Relaxed structures: Immm Ti3B4(001) on F-43m CdSe(110)

8 cells of Ti3B4(001) on 3 of CdSe(110), with [100] along [001]; the film is strained by +0.7% and −0.4% in the plane and +0.2% along its normal. The learned potential PET-MAD placed the film on the substrate, for up to three pairs of terminations. DFT then relaxed up to 6 Å on each side of the interface, with the rest of the substrate held and the rest of the film rigid, and the same atoms of each slab alone.

The interface (64 B, 33 Cd, 33 Se and 48 Ti atoms), relaxed in r2SCAN+rVV10:
178
Lattice="0 6.1109 0 -12.9632 0 0 0 0 50.4" pbc="T T F"
Se -10.797 1.693 7.359
Se -6.476 1.693 7.359
Se -2.155 1.693 7.359
Cd -12.958 0.479 8.091
Cd -8.637 0.479 8.091
Cd -4.316 0.479 8.091
Cd -10.798 3.071 9.583
Cd -6.477 3.071 9.583
Cd -2.156 3.071 9.583
Se -12.96 4.598 9.753
Se -8.639 4.598 9.753
Se -4.318 4.598 9.753
Se -10.798 1.574 11.82
Se -6.477 1.574 11.82
Se -2.156 1.574 11.82
Cd -12.958 0.041 11.909
Cd -8.637 0.041 11.909
Cd -4.316 0.041 11.909
Cd -10.803 3.055 14.015
Cd -6.482 3.055 14.015
Cd -2.16 3.055 14.015
Se -8.642 4.583 14.015
Se -4.321 4.583 14.015
Se 0 4.583 14.015
Cd -8.642 0 16.176
Cd -4.321 0 16.176
Cd 0 0 16.176
Se -10.803 1.528 16.176
Se -6.482 1.528 16.176
Se -2.16 1.528 16.176
Cd -10.803 3.055 18.336
Cd -6.482 3.055 18.336
Cd -2.16 3.055 18.336
Se -8.642 4.583 18.336
Se -4.321 4.583 18.336
Se 0 4.583 18.336
Cd -8.642 0 20.497
Cd -4.321 0 20.497
Cd 0 0 20.497
Se -10.803 1.528 20.497
Se -6.482 1.528 20.497
Se -2.16 1.528 20.497
Cd -10.803 3.055 22.657
Cd -6.482 3.055 22.657
Cd -2.16 3.055 22.657
Se -8.642 4.583 22.657
Se -4.321 4.583 22.657
Se 0 4.583 22.657
Se -10.781 1.445 24.749
Se -6.497 1.445 24.75
Cd -4.27 0.057 24.764
Cd -0.045 0.057 24.764
Se -2.158 1.643 24.883
Cd -8.639 5.995 24.898
Cd -10.976 2.976 26.837
Cd -6.297 2.976 26.837
Se -8.637 4.256 26.857
Cd -2.155 3.184 27.047
Se -4.311 4.794 27.008
Se 0.001 4.793 27.007
Cd -11.549 5.493 29.13
Cd -5.727 5.494 29.128
Cd -8.638 5.652 29.152
Se -11.528 2.341 29.41
Se -5.744 2.341 29.411
Se -2.154 2.327 29.548
Ti -10.267 0.836 31.216
Ti -7.005 0.836 31.216
Ti -3.739 0.887 31.211
Ti -0.57 0.887 31.212
Ti -10.296 3.824 31.237
Ti -6.977 3.824 31.237
Ti -3.744 3.766 31.197
Ti -0.566 3.767 31.197
B -8.636 2.329 31.991
B -11.915 5.384 31.974
B -8.636 5.362 31.993
B -5.358 5.384 31.974
B -2.155 5.384 31.957
B -11.92 2.328 32.117
B -5.353 2.328 32.117
B -2.155 2.326 32.158
B -11.895 0.789 32.874
B -8.636 0.789 32.863
B -5.378 0.789 32.874
B -2.155 0.782 32.894
B -11.902 3.866 32.876
B -8.636 3.85 32.87
B -5.37 3.866 32.876
B -2.155 3.873 32.889
Ti -10.26 5.381 33.742
Ti -7.012 5.381 33.742
Ti -3.767 5.383 33.747
Ti -0.543 5.383 33.747
Ti -10.262 2.327 33.755
Ti -7.01 2.327 33.755
Ti -3.767 2.326 33.787
Ti -0.543 2.326 33.787
B -8.636 0.795 34.644
B -8.636 3.855 34.646
B -11.877 0.789 34.658
B -5.395 0.789 34.658
B -2.155 0.785 34.669
B -11.879 3.865 34.658
B -5.393 3.865 34.658
B -2.155 3.868 34.666
B -11.879 2.326 35.572
B -8.636 2.326 35.561
B -5.394 2.325 35.572
B -2.155 2.326 35.577
B -11.877 5.383 35.575
B -8.636 5.382 35.56
B -5.395 5.383 35.575
B -2.155 5.382 35.585
Ti -10.257 0.798 36.304
Ti -7.016 0.798 36.304
Ti -3.775 0.798 36.304
Ti -0.534 0.798 36.304
Ti -10.257 3.854 36.304
Ti -7.016 3.854 36.304
Ti -3.775 3.854 36.304
Ti -0.534 3.854 36.304
Ti -11.878 2.326 38.078
Ti -8.637 2.326 38.078
Ti -5.396 2.326 38.078
Ti -2.156 2.326 38.078
Ti -11.878 5.381 38.078
Ti -8.637 5.381 38.078
Ti -5.396 5.381 38.078
Ti -2.156 5.381 38.078
B -10.257 0.798 38.798
B -7.017 0.798 38.798
B -3.776 0.798 38.798
B -0.535 0.798 38.798
B -10.257 3.853 38.798
B -7.017 3.853 38.798
B -3.776 3.853 38.798
B -0.535 3.853 38.798
B -10.257 2.327 39.712
B -7.016 2.327 39.712
B -3.775 2.327 39.712
B -0.534 2.327 39.712
B -10.257 5.382 39.712
B -7.016 5.382 39.712
B -3.775 5.382 39.712
B -0.534 5.382 39.712
Ti -11.877 0.799 40.61
Ti -8.636 0.799 40.61
Ti -5.396 0.799 40.61
Ti -2.155 0.799 40.61
Ti -11.877 3.854 40.61
Ti -8.636 3.854 40.61
Ti -5.396 3.854 40.61
Ti -2.155 3.854 40.61
B -10.258 2.328 41.48
B -7.017 2.328 41.48
B -3.776 2.328 41.48
B -0.535 2.328 41.48
B -10.258 5.383 41.48
B -7.017 5.383 41.48
B -3.776 5.383 41.48
B -0.535 5.383 41.48
B -10.259 0.799 42.412
B -7.018 0.799 42.412
B -3.777 0.799 42.412
B -0.536 0.799 42.412
B -10.259 3.855 42.412
B -7.018 3.855 42.412
B -3.777 3.855 42.412
B -0.536 3.855 42.412
Ti -11.878 2.327 43.071
Ti -8.637 2.327 43.071
Ti -5.396 2.327 43.071
Ti -2.155 2.327 43.071
Ti -11.878 5.382 43.071
Ti -8.637 5.382 43.071
Ti -5.396 5.382 43.071
Ti -2.155 5.382 43.071

The strained slab of Immm Ti3B4(001) alone (64 B and 48 Ti atoms), relaxed in r2SCAN+rVV10:
112
Lattice="0 6.1109 0 -12.9632 0 0 0 0 25.6" pbc="T T F"
Ti -10.256 0.808 6.913
Ti -7.015 0.808 6.913
Ti -3.774 0.808 6.913
Ti -0.533 0.808 6.913
Ti -10.256 3.864 6.913
Ti -7.015 3.864 6.913
Ti -3.774 3.864 6.913
Ti -0.533 3.864 6.913
B -11.876 2.336 7.605
B -8.635 2.336 7.605
B -5.394 2.336 7.605
B -2.154 2.336 7.605
B -11.876 5.391 7.605
B -8.635 5.391 7.605
B -5.394 5.391 7.605
B -2.154 5.391 7.605
B -11.876 0.808 8.506
B -8.635 0.808 8.506
B -5.394 0.808 8.506
B -2.154 0.808 8.506
B -11.876 3.864 8.506
B -8.635 3.864 8.506
B -5.394 3.864 8.506
B -2.154 3.864 8.506
Ti -10.256 2.336 9.381
Ti -7.015 2.336 9.381
Ti -3.774 2.336 9.381
Ti -0.533 2.336 9.381
Ti -10.256 5.391 9.381
Ti -7.015 5.391 9.381
Ti -3.774 5.391 9.381
Ti -0.533 5.391 9.381
B -11.876 0.808 10.275
B -8.635 0.808 10.275
B -5.394 0.808 10.275
B -2.154 0.808 10.275
B -11.876 3.864 10.275
B -8.635 3.864 10.275
B -5.394 3.864 10.275
B -2.154 3.864 10.275
B -11.876 2.336 11.197
B -8.635 2.336 11.197
B -5.394 2.336 11.197
B -2.154 2.336 11.197
B -11.876 5.391 11.197
B -8.635 5.391 11.197
B -5.394 5.391 11.197
B -2.154 5.391 11.197
Ti -10.255 0.808 11.913
Ti -7.015 0.808 11.913
Ti -3.774 0.808 11.913
Ti -0.533 0.808 11.913
Ti -10.255 3.864 11.913
Ti -7.015 3.864 11.913
Ti -3.774 3.864 11.913
Ti -0.533 3.864 11.913
Ti -11.877 2.336 13.687
Ti -8.636 2.336 13.687
Ti -5.395 2.336 13.687
Ti -2.155 2.336 13.687
Ti -11.877 5.391 13.687
Ti -8.636 5.391 13.687
Ti -5.395 5.391 13.687
Ti -2.155 5.391 13.687
B -10.256 0.808 14.407
B -7.016 0.808 14.407
B -3.775 0.808 14.407
B -0.534 0.808 14.407
B -10.256 3.864 14.407
B -7.016 3.864 14.407
B -3.775 3.864 14.407
B -0.534 3.864 14.407
B -10.256 2.337 15.321
B -7.015 2.337 15.321
B -3.774 2.337 15.321
B -0.533 2.337 15.321
B -10.256 5.392 15.321
B -7.015 5.392 15.321
B -3.774 5.392 15.321
B -0.533 5.392 15.321
Ti -11.876 0.809 16.219
Ti -8.636 0.809 16.219
Ti -5.395 0.809 16.219
Ti -2.154 0.809 16.219
Ti -11.876 3.865 16.219
Ti -8.636 3.865 16.219
Ti -5.395 3.865 16.219
Ti -2.154 3.865 16.219
B -10.257 2.338 17.089
B -7.016 2.338 17.089
B -3.775 2.338 17.089
B -0.534 2.338 17.089
B -10.257 5.393 17.089
B -7.016 5.393 17.089
B -3.775 5.393 17.089
B -0.534 5.393 17.089
B -10.258 0.809 18.022
B -7.017 0.809 18.022
B -3.776 0.809 18.022
B -0.535 0.809 18.022
B -10.258 3.865 18.022
B -7.017 3.865 18.022
B -3.776 3.865 18.022
B -0.535 3.865 18.022
Ti -11.877 2.337 18.681
Ti -8.636 2.337 18.681
Ti -5.395 2.337 18.681
Ti -2.154 2.337 18.681
Ti -11.877 5.392 18.681
Ti -8.636 5.392 18.681
Ti -5.395 5.392 18.681
Ti -2.154 5.392 18.681
